Relaxed point defects in AlTaO4 (P2/c)

Each is one defect in a periodic cell, named by the atoms that it adds and removes. Nearby atoms may have rearranged, and its site needn't be the most stable one. Unless it was free, the lattice is the bulk crystal's, which may come from another functional.

One interstitial H atom (Al8HO32Ta8, net moment 1 μB), relaxed in r2SCAN with the lattice free:
49
Lattice="-4.4865 -5.471 4.8662 -4.5172 5.4782 4.8463 -18.0516 0.0322 9.6236" pbc="T T T"
Ta -4.471 -0.995 3.633
O -5.74 -3.366 5.238
O -5.722 2.138 5.178
O -5.569 4.793 5.24
O -5.518 -0.668 5.299
Ta -8.978 0.901 5.884
Al -6.723 -1.906 6.089
Al -6.767 3.542 6.075
O -7.967 4.817 6.838
O -7.741 -3.346 6.941
O -7.965 -0.665 6.856
O -7.773 2.094 6.885
H -11.018 0.108 7.321
O -10.238 -2.12 7.6
O -10.282 3.358 7.639
O -10.028 -4.813 7.683
O -10.237 0.627 7.67
Al -11.207 -3.536 8.436
Ta -13.52 -0.986 8.477
Ta -8.941 -1.048 8.527
Al -11.309 1.995 8.522
O -12.342 -4.773 9.171
O -12.246 -2.114 9.312
O -12.48 0.679 9.258
O -12.279 3.382 9.36
O -14.758 -3.36 10.026
O -14.802 2.094 9.998
O -14.567 -0.665 10.097
O -14.662 4.766 10.12
Ta -18.04 0.965 10.848
Al -15.814 3.52 10.842
Al -15.762 -1.908 10.907
Ta -13.525 1.012 10.898
O -16.988 -0.655 11.602
O -16.786 2.134 11.698
O -16.924 4.85 11.689
O -16.775 -3.336 11.752
O -19.281 -2.113 12.42
O -19.282 3.368 12.43
O -19.074 -4.819 12.491
O -19.086 0.676 12.497
Al -20.29 -3.543 13.228
Ta -18.018 -0.924 13.349
Al -20.284 1.896 13.284
O -21.533 -4.805 14.008
O -21.307 -2.131 14.126
O -21.49 0.67 14.08
O -21.279 3.331 14.136
Ta -22.569 1.031 15.711
